Relaxed structures from a DFT study of the reaction NMe2* → MeN=CH2* + H* (ligand's decomposition on a metal; following HNMe2 → NMe2* + H) on bare Rh(111)

They can include metastable forms and reference structures, such as a clean host or a free molecule. Learned potentials proposed many of the starting structures, and made any amorphous part.

A slab (C2H6NRh64, net moment 1.2 μB), relaxed in r2SCAN+rVV10 with the first 32 atoms held:
73
Lattice="10.7142 0 0 -5.3571 9.2788 0 0 0 22.5" pbc="T T F"
Rh 0 1.546 6
Rh 2.679 1.546 6
Rh 5.357 1.546 6
Rh 8.036 1.546 6
Rh -1.339 3.866 6
Rh 1.339 3.866 6
Rh 4.018 3.866 6
Rh 6.696 3.866 6
Rh -2.679 6.186 6
Rh 0 6.186 6
Rh 2.679 6.186 6
Rh 5.357 6.186 6
Rh -4.018 8.506 6
Rh -1.339 8.506 6
Rh 1.339 8.506 6
Rh 4.018 8.506 6
Rh 1.339 0.773 8.187
Rh 4.018 0.773 8.187
Rh 6.696 0.773 8.187
Rh 9.375 0.773 8.187
Rh 0 3.093 8.187
Rh 2.679 3.093 8.187
Rh 5.357 3.093 8.187
Rh 8.036 3.093 8.187
Rh -1.339 5.413 8.187
Rh 1.339 5.413 8.187
Rh 4.018 5.413 8.187
Rh 6.696 5.413 8.187
Rh -2.679 7.732 8.187
Rh 0 7.732 8.187
Rh 2.679 7.732 8.187
Rh 5.357 7.732 8.187
Rh 0.004 0 10.338
Rh 5.351 0.004 10.332
Rh 8.033 0.001 10.336
Rh 1.344 2.317 10.336
Rh 4.024 2.316 10.339
Rh 9.365 2.325 10.334
Rh -0.01 4.646 10.334
Rh 2.68 4.636 10.338
Rh 5.357 4.636 10.341
Rh 8.03 4.643 10.349
Rh -4.015 6.961 10.341
Rh 1.337 6.96 10.335
Rh 4.02 6.958 10.338
Rh -2.672 9.275 10.339
Rh 6.675 2.309 10.376
Rh -1.341 6.983 10.376
Rh -0.013 1.552 12.493
Rh 2.634 1.572 12.465
Rh 8.048 1.553 12.495
Rh -1.343 3.868 12.499
Rh 1.328 3.875 12.493
Rh 4.019 3.878 12.496
Rh 6.686 3.858 12.508
Rh -2.677 6.199 12.508
Rh 0 6.172 12.495
Rh 2.686 6.171 12.495
Rh 5.361 6.184 12.5
Rh -4.027 8.498 12.496
Rh 1.389 8.477 12.472
Rh 4.035 8.506 12.495
Rh 5.356 1.511 12.623
Rh -1.309 8.525 12.623
N 4.679 0.391 14.247
H 2.843 1.466 14.544
H 1.158 8.598 14.559
C 3.657 0.982 15.114
C 0.34 9.082 15.123
H 3.197 0.208 15.738
H 6.151 0.58 15.748
H 4.103 1.754 15.752
H -0.111 8.312 15.76

A slab (C2H6NRh64, net moment 1.2 μB), relaxed in r2SCAN+rVV10 with the first 32 atoms held:
73
Lattice="10.7142 0 0 -5.3571 9.2788 0 0 0 22.5" pbc="T T F"
Rh 0 1.546 6
Rh 2.679 1.546 6
Rh 5.357 1.546 6
Rh 8.036 1.546 6
Rh -1.339 3.866 6
Rh 1.339 3.866 6
Rh 4.018 3.866 6
Rh 6.696 3.866 6
Rh -2.679 6.186 6
Rh 0 6.186 6
Rh 2.679 6.186 6
Rh 5.357 6.186 6
Rh -4.018 8.506 6
Rh -1.339 8.506 6
Rh 1.339 8.506 6
Rh 4.018 8.506 6
Rh 1.339 0.773 8.187
Rh 4.018 0.773 8.187
Rh 6.696 0.773 8.187
Rh 9.375 0.773 8.187
Rh 0 3.093 8.187
Rh 2.679 3.093 8.187
Rh 5.357 3.093 8.187
Rh 8.036 3.093 8.187
Rh -1.339 5.413 8.187
Rh 1.339 5.413 8.187
Rh 4.018 5.413 8.187
Rh 6.696 5.413 8.187
Rh -2.679 7.732 8.187
Rh 0 7.732 8.187
Rh 2.679 7.732 8.187
Rh 5.357 7.732 8.187
Rh 2.681 0.001 10.336
Rh 8.032 0.002 10.341
Rh 10.712 -0.001 10.338
Rh 1.341 2.321 10.336
Rh 4.024 2.323 10.331
Rh 6.69 2.316 10.338
Rh 9.371 2.32 10.338
Rh 0.01 4.644 10.334
Rh 5.351 4.636 10.339
Rh 8.031 4.636 10.336
Rh -1.33 6.966 10.334
Rh 1.345 6.963 10.348
Rh 4.018 6.955 10.341
Rh 6.694 6.956 10.338
Rh 5.358 0.024 10.376
Rh 2.7 4.629 10.375
Rh -0.017 1.547 12.495
Rh 2.629 1.518 12.473
Rh 8.045 1.539 12.496
Rh -1.326 3.871 12.493
Rh 1.327 3.872 12.495
Rh 6.741 3.892 12.467
Rh -2.667 6.194 12.493
Rh 0.004 6.188 12.498
Rh 2.689 6.178 12.508
Rh 5.355 6.198 12.496
Rh -4.025 8.491 12.495
Rh -1.34 8.492 12.495
Rh 1.337 8.519 12.509
Rh 4.013 8.503 12.5
Rh 5.327 1.566 12.622
Rh 4.019 3.83 12.622
N 4.695 2.711 14.246
H 6.535 3.782 14.538
H 2.858 1.641 14.559
C 3.679 2.123 15.123
C 5.718 3.303 15.111
H 6.176 2.531 15.739
H 5.275 4.08 15.744
H 4.13 1.351 15.757
H 3.227 2.899 15.751

A slab (C2H6NRh64, net moment 1.4 μB), relaxed in r2SCAN+rVV10 with the first 32 atoms held:
73
Lattice="10.7142 0 0 -5.3571 9.2788 0 0 0 22.5" pbc="T T F"
Rh 0 1.546 6
Rh 2.679 1.546 6
Rh 5.357 1.546 6
Rh 8.036 1.546 6
Rh -1.339 3.866 6
Rh 1.339 3.866 6
Rh 4.018 3.866 6
Rh 6.696 3.866 6
Rh -2.679 6.186 6
Rh 0 6.186 6
Rh 2.679 6.186 6
Rh 5.357 6.186 6
Rh -4.018 8.506 6
Rh -1.339 8.506 6
Rh 1.339 8.506 6
Rh 4.018 8.506 6
Rh 1.339 0.773 8.187
Rh 4.018 0.773 8.187
Rh 6.696 0.773 8.187
Rh 9.375 0.773 8.187
Rh 0 3.093 8.187
Rh 2.679 3.093 8.187
Rh 5.357 3.093 8.187
Rh 8.036 3.093 8.187
Rh -1.339 5.413 8.187
Rh 1.339 5.413 8.187
Rh 4.018 5.413 8.187
Rh 6.696 5.413 8.187
Rh -2.679 7.732 8.187
Rh 0 7.732 8.187
Rh 2.679 7.732 8.187
Rh 5.357 7.732 8.187
Rh 2.679 0 10.335
Rh 8.03 0.004 10.343
Rh 1.341 2.322 10.335
Rh 4.022 2.326 10.334
Rh 6.692 2.328 10.341
Rh 9.368 2.321 10.335
Rh -2.679 4.64 10.335
Rh 0.003 4.642 10.339
Rh 5.363 4.634 10.347
Rh 4.019 6.948 10.348
Rh -1.336 6.96 10.338
Rh 1.342 6.959 10.342
Rh 6.692 6.952 10.337
Rh 5.352 9.275 10.337
Rh 5.358 0.021 10.37
Rh 2.701 4.63 10.38
Rh -0.014 1.545 12.493
Rh 2.621 1.515 12.481
Rh 8.047 1.533 12.494
Rh -1.342 3.865 12.49
Rh 1.312 3.856 12.499
Rh -2.682 6.182 12.491
Rh -0.006 6.183 12.497
Rh 2.65 6.193 12.525
Rh 5.373 6.216 12.519
Rh -4.027 8.497 12.493
Rh -1.348 8.491 12.496
Rh 1.331 8.514 12.501
Rh 4.009 8.514 12.501
Rh 5.32 1.542 12.59
Rh 4.011 3.803 12.643
Rh 6.735 3.868 12.577
H 3.983 5.427 13.499
N 4.899 2.753 14.181
C 6.124 3.447 14.491
H 3.215 1.777 14.986
H 6.841 2.801 15.013
H 5.946 4.379 15.041
C 4.118 2.291 15.327
H 4.72 1.599 15.925
H 3.832 3.148 15.945

A slab (C2H6NRh64, net moment 1.4 μB), relaxed in r2SCAN+rVV10 with the first 32 atoms held:
73
Lattice="10.7142 0 0 -5.3571 9.2788 0 0 0 22.5" pbc="T T F"
Rh 0 1.546 6
Rh 2.679 1.546 6
Rh 5.357 1.546 6
Rh 8.036 1.546 6
Rh -1.339 3.866 6
Rh 1.339 3.866 6
Rh 4.018 3.866 6
Rh 6.696 3.866 6
Rh -2.679 6.186 6
Rh 0 6.186 6
Rh 2.679 6.186 6
Rh 5.357 6.186 6
Rh -4.018 8.506 6
Rh -1.339 8.506 6
Rh 1.339 8.506 6
Rh 4.018 8.506 6
Rh 1.339 0.773 8.187
Rh 4.018 0.773 8.187
Rh 6.696 0.773 8.187
Rh 9.375 0.773 8.187
Rh 0 3.093 8.187
Rh 2.679 3.093 8.187
Rh 5.357 3.093 8.187
Rh 8.036 3.093 8.187
Rh -1.339 5.413 8.187
Rh 1.339 5.413 8.187
Rh 4.018 5.413 8.187
Rh 6.696 5.413 8.187
Rh -2.679 7.732 8.187
Rh 0 7.732 8.187
Rh 2.679 7.732 8.187
Rh 5.357 7.732 8.187
Rh 2.679 0 10.333
Rh 8.029 0.007 10.341
Rh 1.339 2.321 10.333
Rh 4.023 2.323 10.326
Rh 6.693 2.331 10.348
Rh 9.365 2.321 10.336
Rh 0.001 4.643 10.336
Rh 5.365 4.631 10.349
Rh 8.035 4.639 10.346
Rh 4.021 6.95 10.342
Rh -1.336 6.958 10.336
Rh 1.34 6.96 10.344
Rh 6.693 6.95 10.336
Rh 5.353 9.277 10.336
Rh 5.358 0.022 10.37
Rh 2.698 4.63 10.37
Rh -0.013 1.544 12.492
Rh 2.624 1.514 12.476
Rh 8.048 1.52 12.494
Rh -1.311 3.852 12.52
Rh 1.324 3.866 12.493
Rh -2.676 6.216 12.52
Rh 0.015 6.194 12.495
Rh 2.684 6.175 12.502
Rh 5.341 6.21 12.494
Rh -4.026 8.494 12.492
Rh -1.347 8.492 12.493
Rh 1.332 8.516 12.502
Rh 4.009 8.5 12.496
Rh 5.311 1.552 12.596
Rh 4 3.824 12.595
Rh 6.699 3.867 12.64
H -2.645 4.659 13.501
N 4.798 2.771 14.175
C 6.002 3.466 14.529
H 3.084 1.785 14.912
H 6.71 2.828 15.071
H 5.804 4.399 15.07
C 3.975 2.298 15.288
H 4.555 1.601 15.902
H 3.663 3.15 15.9

A slab (C2H6NRh64, net moment 1.4 μB), relaxed in r2SCAN+rVV10 with the first 32 atoms held:
73
Lattice="10.7142 0 0 -5.3571 9.2788 0 0 0 22.5" pbc="T T F"
Rh 0 1.546 6
Rh 2.679 1.546 6
Rh 5.357 1.546 6
Rh 8.036 1.546 6
Rh -1.339 3.866 6
Rh 1.339 3.866 6
Rh 4.018 3.866 6
Rh 6.696 3.866 6
Rh -2.679 6.186 6
Rh 0 6.186 6
Rh 2.679 6.186 6
Rh 5.357 6.186 6
Rh -4.018 8.506 6
Rh -1.339 8.506 6
Rh 1.339 8.506 6
Rh 4.018 8.506 6
Rh 1.339 0.773 8.187
Rh 4.018 0.773 8.187
Rh 6.696 0.773 8.187
Rh 9.375 0.773 8.187
Rh 0 3.093 8.187
Rh 2.679 3.093 8.187
Rh 5.357 3.093 8.187
Rh 8.036 3.093 8.187
Rh -1.339 5.413 8.187
Rh 1.339 5.413 8.187
Rh 4.018 5.413 8.187
Rh 6.696 5.413 8.187
Rh -2.679 7.732 8.187
Rh 0 7.732 8.187
Rh 2.679 7.732 8.187
Rh 5.357 7.732 8.187
Rh 2.679 -0.001 10.332
Rh 8.029 0.005 10.338
Rh 10.71 0 10.336
Rh 1.338 2.32 10.333
Rh 4.024 2.322 10.326
Rh 9.364 2.323 10.342
Rh 0.002 4.644 10.33
Rh 8.031 4.635 10.347
Rh 6.694 6.95 10.337
Rh -1.338 6.958 10.339
Rh 1.34 6.962 10.343
Rh 4.02 6.95 10.343
Rh 5.357 0.025 10.374
Rh 6.694 2.326 10.352
Rh 2.695 4.632 10.366
Rh 5.366 4.63 10.351
Rh -0.002 1.536 12.496
Rh 2.623 1.512 12.475
Rh 8.051 1.501 12.515
Rh -1.304 3.887 12.509
Rh 1.323 3.868 12.489
Rh -2.684 6.197 12.496
Rh 0 6.191 12.495
Rh 2.68 6.178 12.501
Rh 5.35 6.205 12.497
Rh -4.027 8.494 12.492
Rh -1.348 8.492 12.496
Rh 1.328 8.52 12.502
Rh 4.01 8.499 12.496
Rh 5.298 1.556 12.615
Rh 3.987 3.828 12.575
Rh 6.693 3.891 12.651
H 8.124 3.093 13.456
N 4.763 2.813 14.173
C 5.932 3.564 14.541
H 3.069 1.788 14.906
H 5.677 4.514 15.026
H 6.625 2.978 15.151
C 3.936 2.342 15.283
H 4.527 1.681 15.925
H 3.583 3.198 15.868

A slab (C2H6NRh64, net moment 1.4 μB), relaxed in r2SCAN+rVV10 with the first 32 atoms held:
73
Lattice="10.7142 0 0 -5.3571 9.2788 0 0 0 22.5" pbc="T T F"
Rh 0 1.546 6
Rh 2.679 1.546 6
Rh 5.357 1.546 6
Rh 8.036 1.546 6
Rh -1.339 3.866 6
Rh 1.339 3.866 6
Rh 4.018 3.866 6
Rh 6.696 3.866 6
Rh -2.679 6.186 6
Rh 0 6.186 6
Rh 2.679 6.186 6
Rh 5.357 6.186 6
Rh -4.018 8.506 6
Rh -1.339 8.506 6
Rh 1.339 8.506 6
Rh 4.018 8.506 6
Rh 1.339 0.773 8.187
Rh 4.018 0.773 8.187
Rh 6.696 0.773 8.187
Rh 9.375 0.773 8.187
Rh 0 3.093 8.187
Rh 2.679 3.093 8.187
Rh 5.357 3.093 8.187
Rh 8.036 3.093 8.187
Rh -1.339 5.413 8.187
Rh 1.339 5.413 8.187
Rh 4.018 5.413 8.187
Rh 6.696 5.413 8.187
Rh -2.679 7.732 8.187
Rh 0 7.732 8.187
Rh 2.679 7.732 8.187
Rh 5.357 7.732 8.187
Rh 2.681 0.001 10.335
Rh 8.026 0.007 10.348
Rh 1.34 2.32 10.335
Rh 4.025 2.32 10.334
Rh 6.695 2.328 10.347
Rh 9.366 2.32 10.337
Rh -2.678 4.639 10.335
Rh 0.003 4.642 10.337
Rh 5.363 4.632 10.341
Rh -1.335 6.961 10.339
Rh 1.341 6.962 10.343
Rh 4.019 6.953 10.344
Rh 6.694 6.953 10.335
Rh 5.352 9.277 10.337
Rh 5.36 0.024 10.38
Rh 2.697 4.63 10.37
Rh -0.012 1.543 12.492
Rh 2.622 1.513 12.482
Rh 8.07 1.545 12.519
Rh -1.344 3.865 12.491
Rh 1.323 3.865 12.495
Rh -2.68 6.183 12.49
Rh -0.005 6.182 12.497
Rh 2.681 6.175 12.5
Rh 5.351 6.203 12.495
Rh -4.026 8.494 12.493
Rh -1.362 8.487 12.499
Rh 1.331 8.477 12.526
Rh 4.021 8.494 12.501
Rh 5.299 1.572 12.642
Rh 3.996 3.836 12.589
Rh 6.717 3.898 12.577
H 6.693 0.738 13.499
N 4.834 2.866 14.182
C 6.048 3.58 14.492
H 3.142 1.901 14.986
H 6.766 2.958 15.04
H 5.847 4.523 15.014
C 4.043 2.419 15.327
H 4.641 1.736 15.939
H 3.752 3.285 15.931
